Relaxed structures: Fm-3m TiN(100) on F-43m CdTe(100)

5 cells of TiN(100) on 2 of CdTe(100), with [031] along [001]; the film is strained by −2.5% and −2.5% in the plane and +1.0% along its normal. The learned potential PET-MAD placed the film on the substrate, for up to three pairs of terminations. DFT then relaxed up to 6 Å on each side of the interface, with the rest of the substrate held and the rest of the film rigid, and the same atoms of each slab alone.

The interface (14 Cd, 30 N, 14 Te and 30 Ti atoms), relaxed in r2SCAN+rVV10:
88
Lattice="4.6152 4.6152 0 -4.6152 4.6152 0 0 0 48" pbc="T T F"
Te -0.323 2.311 7.226
Cd 2.305 2.304 7.19
Te 0.319 6.923 7.222
Cd 0 0.001 8.902
Cd 0 4.618 8.906
Te -2.309 4.63 10.553
Te 2.308 4.602 10.553
Cd -2.308 2.308 12.178
Cd 2.308 2.308 12.178
Te 0 2.308 13.809
Te 0 6.923 13.809
Cd 0 0 15.441
Cd 0 4.615 15.441
Te -2.308 4.615 17.073
Te 2.308 4.615 17.073
Cd -2.308 2.308 18.705
Cd 2.308 2.308 18.705
Te 0 2.308 20.336
Te 0 6.923 20.336
Cd 0 0 21.968
Cd 0 4.615 21.968
Te -2.298 4.552 23.598
Te 2.291 4.638 23.585
Cd 2.278 2.296 25.137
Cd 2.275 6.889 25.307
Te 0.049 1.932 26.875
Te -0.104 7.181 26.872
Cd -0.142 4.545 27.512
N -0.332 4.235 29.929
N -1.266 1.452 30.048
N 2.438 3.301 30.019
N -3.098 5.14 30.019
Ti 0.584 2.348 30.128
N 0.604 6.989 30.094
Ti -2.195 3.3 30.193
Ti 1.545 5.15 30.208
Ti -1.256 6.1 30.178
Ti -0.328 8.83 30.17
Ti -1.248 1.454 32.227
N 0.591 2.378 32.164
N -2.177 3.303 32.18
Ti 2.433 3.294 32.22
Ti -0.328 4.22 32.21
N 1.516 5.144 32.185
Ti -3.104 5.154 32.213
N -1.255 6.065 32.178
Ti 0.591 6.993 32.235
N -0.333 8.837 32.179
Ti 0.589 2.372 34.275
Ti -2.177 3.3 34.283
N -0.332 4.221 34.344
Ti 1.515 5.142 34.284
Ti -1.257 6.071 34.28
Ti -0.331 8.837 34.286
N -1.255 1.452 34.358
N 2.437 3.298 34.355
N -3.102 5.144 34.353
N 0.591 6.99 34.364
N 0.592 2.374 36.446
N -2.177 3.297 36.446
N 1.515 5.143 36.446
N -1.254 6.066 36.446
N -0.331 8.835 36.446
Ti -1.255 1.453 36.479
Ti 2.437 3.299 36.479
Ti -0.332 4.222 36.479
Ti -3.101 5.145 36.479
Ti 0.591 6.991 36.479
N -1.256 1.45 38.594
Ti 0.588 2.374 38.571
Ti -2.181 3.297 38.571
N 2.436 3.296 38.594
N -0.333 4.219 38.594
N -3.102 5.143 38.594
Ti 1.511 5.143 38.571
Ti -1.258 6.066 38.571
N 0.59 6.989 38.594
Ti -0.335 8.835 38.571
Ti -1.256 1.451 40.599
Ti 2.436 3.297 40.599
Ti -0.333 4.22 40.599
Ti -3.102 5.143 40.599
Ti 0.59 6.989 40.599
N 0.59 2.375 40.81
N -2.179 3.298 40.81
N 1.513 5.144 40.81
N -1.256 6.067 40.81
N -0.333 8.836 40.81

The strained slab of Fm-3m TiN(100) alone (30 N and 30 Ti atoms), relaxed in r2SCAN+rVV10:
60
Lattice="4.6152 4.6152 0 -4.6152 4.6152 0 0 0 24" pbc="T T F"
N -1.263 1.447 6.601
N 2.429 3.293 6.601
N -0.34 4.216 6.601
N -3.109 5.139 6.601
N 0.583 6.986 6.601
Ti 0.583 2.37 6.798
Ti -2.186 3.293 6.798
Ti 1.506 5.139 6.798
Ti -1.263 6.063 6.798
Ti -0.34 8.832 6.798
Ti -1.263 1.447 8.832
N 0.583 2.37 8.783
N -2.186 3.293 8.783
Ti 2.429 3.293 8.832
Ti -0.34 4.216 8.832
Ti -3.109 5.14 8.832
N 1.506 5.14 8.783
N -1.263 6.063 8.783
Ti 0.583 6.986 8.832
N -0.34 8.832 8.783
Ti 0.583 2.37 10.883
Ti -2.186 3.293 10.883
Ti 1.506 5.139 10.883
Ti -1.263 6.063 10.883
Ti -0.34 8.832 10.883
N -1.263 1.447 10.961
N 2.429 3.293 10.961
N -0.34 4.216 10.961
N -3.109 5.139 10.961
N 0.583 6.986 10.961
Ti -1.263 1.448 13.086
N 0.584 2.369 13.053
N -2.185 3.292 13.053
Ti 2.429 3.294 13.086
Ti -0.34 4.217 13.086
Ti -3.109 5.14 13.086
N 1.507 5.138 13.053
N -1.262 6.061 13.053
Ti 0.583 6.986 13.086
N -0.339 8.831 13.053
N -1.264 1.445 15.2
Ti 0.581 2.369 15.177
Ti -2.188 3.292 15.177
N 2.429 3.291 15.2
N -0.341 4.215 15.2
N -3.11 5.138 15.2
Ti 1.504 5.138 15.177
Ti -1.266 6.061 15.177
N 0.582 6.984 15.2
Ti -0.342 8.83 15.177
Ti -1.264 1.446 17.206
Ti 2.428 3.292 17.206
Ti -0.341 4.215 17.206
Ti -3.11 5.138 17.206
Ti 0.582 6.984 17.206
N 0.582 2.37 17.417
N -2.187 3.293 17.417
N 1.505 5.139 17.417
N -1.264 6.062 17.417
N -0.341 8.832 17.417

The interface (14 Cd, 30 N, 14 Te and 30 Ti atoms), relaxed in r2SCAN+rVV10:
88
Lattice="4.6152 4.6152 0 -4.6152 4.6152 0 0 0 50.4" pbc="T T F"
Te -0.024 2.299 6.697
Cd 0.002 0.595 8.768
Cd 0.013 4.02 8.758
Te -2.304 4.622 10.282
Te 2.309 4.622 10.293
Cd -2.283 6.926 11.937
Cd 2.286 6.935 11.939
Te 0 2.308 13.559
Te 0 6.923 13.559
Cd 0 0 15.191
Cd 0 4.615 15.191
Te -2.308 4.615 16.823
Te 2.308 4.615 16.823
Cd -2.308 2.308 18.455
Cd 2.308 2.308 18.455
Te 0 2.308 20.086
Te 0 6.923 20.086
Cd 0 0 21.718
Cd 0 4.615 21.718
Te -2.308 4.615 23.35
Te 2.308 4.615 23.35
Cd 2.317 2.331 24.983
Cd 2.282 6.914 24.951
Te -0.028 2.226 26.624
Te 0.013 6.832 26.667
Cd -4.12 4.509 28.164
Cd -0.494 4.465 28.194
Te -2.311 5.176 30.097
N -1.552 2.502 32.9
N 2.132 4.353 32.882
N -0.622 5.28 32.939
N 0.283 8.043 32.901
N 1.201 1.593 32.952
Ti -2.479 4.348 32.996
Ti -0.636 0.66 33.072
Ti 0.289 3.433 33.074
Ti 1.214 6.2 33.07
Ti -1.56 7.122 33.059
N -0.637 0.663 35.059
Ti 1.214 1.574 35.105
Ti -1.56 2.518 35.105
N 0.29 3.43 35.061
N -2.481 4.354 35.054
Ti 2.135 4.351 35.11
Ti -0.645 5.277 35.104
N 1.211 6.198 35.057
N -1.556 7.125 35.057
Ti 0.298 8.048 35.1
Ti -0.634 0.66 37.161
N 1.212 1.585 37.242
N -1.557 2.507 37.239
Ti 0.287 3.431 37.165
Ti -2.481 4.354 37.166
N 2.135 4.353 37.239
N -0.634 5.277 37.241
Ti 1.212 6.202 37.161
Ti -1.557 7.121 37.162
N 0.288 8.046 37.239
N -0.633 0.66 39.33
N 0.29 3.429 39.33
N -2.479 4.352 39.33
N 1.213 6.199 39.33
N -1.556 7.122 39.33
Ti 1.212 1.585 39.363
Ti -1.557 2.508 39.363
Ti 2.135 4.354 39.363
Ti -0.634 5.277 39.363
Ti 0.289 8.047 39.363
Ti -0.637 0.66 41.455
N 1.211 1.583 41.478
N -1.558 2.506 41.478
Ti 0.286 3.429 41.455
Ti -2.483 4.352 41.455
N 2.134 4.352 41.478
N -0.635 5.275 41.478
Ti 1.209 6.198 41.455
Ti -1.56 7.121 41.455
N 0.288 8.044 41.478
Ti 1.211 1.583 43.483
Ti -1.558 2.506 43.483
Ti 2.134 4.352 43.483
Ti -0.635 5.276 43.483
Ti 0.288 8.045 43.483
N -0.635 0.661 43.695
N 0.288 3.43 43.695
N -2.481 4.353 43.695
N 1.211 6.199 43.695
N -1.558 7.123 43.695
